Relaxed crystal structures

Y2Ge3O9 (P63/m), relaxed in r2SCAN:
{"group": "P6_3/m", "cell": {"a": 6.614, "c": 10.68}, "sites": [["Y", "4f", "1/3", "2/3", 0.0101], ["Ge", "6h", 0.2867, 0.0241, 0.25], ["O", "6h", 0.2386, 0.2599, 0.25], ["O", "12i", 0.4165, 0.0207, 0.1087]]}

Nd2Ge3O9 (P-1), relaxed in r2SCAN:
{"group": "P-1", "cell": {"a": 5.693, "b": 7.664, "c": 8.71, "alpha": 107.93, "beta": 108.49, "gamma": 91.18}, "sites": [["Nd", "2i", 0.1281, 0.1963, 0.2148], ["Nd", "2i", 0.1899, 0.8148, 0.4163], ["Ge", "2i", 0.2386, 0.5145, 0.0033], ["Ge", "2i", 0.3359, 0.4888, 0.6593], ["Ge", "2i", 0.4276, 0.0728, 0.8514], ["O", "2i", -0.0079, 0.3228, 0.9546], ["O", "2i", 0.1296, 0.5205, 0.7789], ["O", "2i", 0.1205, 0.0101, 0.6946], ["O", "2i", 0.1677, 0.2925, 0.4987], ["O", "2i", 0.2895, 0.9923, 0.9992], ["O", "2i", 0.3528, 0.5413, 0.2368], ["O", "2i", 0.42, 0.9704, 0.3073], ["O", "2i", 0.4081, 0.6876, 0.6239], ["O", "2i", 0.4666, 0.327, 0.954]]}

Al2Ge3O9 (P321), relaxed in r2SCAN:
{"group": "P321", "cell": {"a": 8.344, "c": 9.442}, "sites": [["Al", "1a", 0, 0, 0], ["Al", "2d", "1/3", "2/3", 0.0002], ["Al", "3e", 0.6669, 0, 0], ["Ge", "6g", 0.335, 0.0005, 0.1752], ["Ge", "3f", 0.2189, 0, 0.5], ["O", "3f", 0.8008, 0, 0.5], ["O", "6g", 0.3506, 0.0016, 0.3576], ["O", "6g", 0.5637, 0.1149, 0.1097], ["O", "6g", 0.2178, 0.1143, 0.1115], ["O", "6g", 0.2186, 0.7711, 0.1097]]}

Dy2Ge3O9 (P-1), relaxed in r2SCAN:
{"group": "P-1", "cell": {"a": 5.576, "b": 7.605, "c": 8.483, "alpha": 106.57, "beta": 108.91, "gamma": 92.08}, "sites": [["Dy", "2i", 0.1301, 0.1691, 0.2114], ["Dy", "2i", 0.1857, 0.8091, 0.4268], ["Ge", "2i", 0.2401, 0.5114, 0.0064], ["Ge", "2i", 0.3274, 0.4838, 0.6507], ["Ge", "2i", 0.4338, 0.0803, 0.8521], ["O", "2i", 0.0028, 0.3254, 0.9896], ["O", "2i", 0.1232, 0.4573, 0.7658], ["O", "2i", 0.1212, 0.0237, 0.6842], ["O", "2i", 0.1268, 0.3184, 0.4636], ["O", "2i", 0.2802, 0.9887, 0.9907], ["O", "2i", 0.3717, 0.5817, 0.2539], ["O", "2i", 0.4007, 0.9661, 0.3056], ["O", "2i", 0.422, 0.6989, 0.6434], ["O", "2i", 0.4846, 0.327, 0.9815]]}

In2Hf3O9 (C2), relaxed in r2SCAN:
{"group": "C2", "cell": {"a": 11.379, "b": 5.145, "c": 8.038, "beta": 134.86}, "sites": [["Hf", "2a", 0, 0, 0], ["Hf", "4c", 0.1124, 0.5162, 0.3988], ["In", "4c", 0.2093, 0.9652, 0.824], ["O", "2b", 0, 0.6961, 0.5], ["O", "4c", 0.0895, 0.258, 0.8387], ["O", "4c", 0.0743, 0.7503, 0.8981], ["O", "4c", 0.7504, 0.7237, 0.6435], ["O", "4c", 0.8154, 0.2342, 0.7341]]}

Y2Si3O9 (P63/mcm), relaxed in r2SCAN:
{"group": "P6_3/mcm", "cell": {"a": 6.507, "c": 10.171}, "sites": [["Y", "4d", "1/3", "2/3", 0], ["Si", "6g", 0.2639, 0, 0.25], ["O", "6g", 0.7688, 0, 0.25], ["O", "12k", 0.3978, 0, 0.1157]]}

Nd2Si3O9 (P63/mcm), relaxed in r2SCAN:
{"group": "P6_3/mcm", "cell": {"a": 6.721, "c": 10.266}, "sites": [["Nd", "4d", "1/3", "2/3", 0], ["Si", "6g", 0.2572, 0, 0.25], ["O", "6g", 0.7751, 0, 0.25], ["O", "12k", 0.3903, 0, 0.1187]]}

Ga2Si3O9 (P-1), relaxed in r2SCAN:
{"group": "P-1", "cell": {"a": 5.16, "b": 6.595, "c": 7.924, "alpha": 108.99, "beta": 76.1, "gamma": 108.65}, "sites": [["Si", "1a", 0, 0, 0], ["Si", "1c", 0, 0.5, 0], ["Si", "2i", 0.3503, 0.3394, 0.2098], ["Si", "2i", 0.3552, 0.8385, 0.1994], ["Ga", "2i", 0.7366, 0.6873, 0.4193], ["Ga", "2i", 0.7346, 0.1782, 0.4083], ["O", "2i", 0.7035, 1.0007, 0.5639], ["O", "2i", -0.0062, 0.319, 0.7859], ["O", "2i", 0.3628, 0.6537, 0.9772], ["O", "2i", 0.7083, 0.9751, 0.1819], ["O", "2i", 0.0957, 0.3244, 0.403], ["O", "2i", 0.5831, 0.3666, 0.3511], ["O", "2i", 0.2519, 0.0376, 0.1359], ["O", "2i", 0.9061, 0.7021, 0.9232], ["O", "2i", 0.5723, 0.3595, 0.7104]]}
